Relaxed point defects in Ag2Al2Te3Se (C2)

Each is one defect in a periodic cell, named by the atoms that it adds and removes. Nearby atoms may have rearranged, and its site needn't be the most stable one. Unless it was free, the lattice is the bulk crystal's, which may come from another functional.

One Ag vacancy (Ag23Al24Se12Te36, charge -1), relaxed in r2SCAN+rVV10:
95
Lattice="-0.8462 9.434 -11.0758 13.1743 -6.2893 0.0886 -7.4334 -6.2893 -11.1201" pbc="T T T"
Se -3.166 1.7 -19.384
Se 3.505 -1.479 -19.205
Al 1.582 -0.155 -18.72
Al -5.135 2.971 -18.747
Te -0.484 -1.66 -18.088
Te 5.876 -4.626 -18.046
Ag -2.583 -0.007 -17.406
Te 2.229 -4.908 -16.62
Te -4.605 -1.785 -16.641
Te 2.016 1.332 -16.588
Te -4.587 4.479 -16.647
Ag -6.589 0.099 -15.98
Ag 0.18 -3.211 -15.866
Ag 0.052 3.149 -15.822
Ag 6.513 -0.085 -15.742
Te 4.437 -1.83 -15.271
Te 4.547 -7.93 -15.075
Te -2.016 -4.774 -15.142
Te -2.059 1.492 -15.132
Al 2.483 -6.402 -14.509
Al -4.077 -3.268 -14.535
Al 2.566 -0.195 -14.51
Al -4.106 3.011 -14.528
Se -5.996 -4.583 -13.876
Se 0.587 -1.446 -13.861
Se 0.577 -7.73 -13.83
Se 7.148 -4.587 -13.798
Se 7.152 1.674 -13.803
Se 0.583 4.844 -13.825
Al 5.239 -9.567 -13.158
Al -1.344 -6.416 -13.207
Al 5.208 -3.245 -13.224
Al -1.326 -0.141 -13.214
Al -1.341 6.152 -13.171
Al 5.242 2.99 -13.142
Te -3.371 -1.655 -12.59
Te 3.215 1.451 -12.557
Te -3.377 4.616 -12.582
Te 3.219 -4.82 -12.539
Ag -5.474 -6.278 -11.865
Ag 1.135 -3.135 -11.862
Ag 1.139 -9.433 -11.839
Ag 7.71 -6.271 -11.807
Ag 7.72 0.017 -11.774
Ag 1.139 3.144 -11.829
Te -0.848 -4.959 -11.076
Te 5.731 -1.816 -11.064
Te -0.847 1.32 -11.079
Te -0.866 7.62 -11.056
Te 5.737 -8.109 -11.032
Te 5.737 4.469 -11.031
Ag 3.762 -6.283 -10.263
Ag -2.827 -3.134 -10.31
Ag 3.776 0.006 -10.258
Ag -2.814 3.146 -10.299
Ag 3.761 6.294 -10.263
Ag 10.381 3.211 -10.116
Te 1.664 -7.952 -9.561
Te -4.917 -4.788 -9.604
Te 1.671 -1.664 -9.572
Te 1.649 4.649 -9.556
Te 8.255 -4.806 -9.518
Te 8.274 1.488 -9.509
Al -0.386 -6.44 -8.953
Al -0.363 -0.139 -8.953
Al 6.178 -9.593 -8.905
Al 6.224 -3.264 -8.927
Al 6.243 3.011 -8.899
Al -0.359 6.206 -8.88
Se 4.308 -4.584 -8.269
Se -2.289 -1.441 -8.311
Se 4.302 1.711 -8.27
Se 10.887 -1.442 -8.233
Al 8.949 -6.435 -7.579
Al 2.377 -3.285 -7.637
Al 2.378 3.023 -7.638
Al 8.992 -0.107 -7.531
Te 6.938 -7.977 -6.967
Te 0.339 -4.809 -7.026
Te 6.939 -1.653 -6.981
Te 0.345 1.485 -7.022
Ag 4.857 -6.295 -6.28
Ag -1.757 -3.149 -6.313
Ag 4.851 0.014 -6.275
Ag 11.432 -3.123 -6.222
Te 9.461 -4.962 -5.461
Te 2.869 -1.815 -5.514
Ag 7.487 -3.134 -4.705
Ag 0.893 0.006 -4.741
Te 5.392 -4.808 -4
Te -1.202 -1.666 -4.042
Al 3.355 -3.286 -3.391
Al 9.929 -6.44 -3.337
Te 4.055 -1.653 -1.465
Te 10.659 -4.832 -1.395
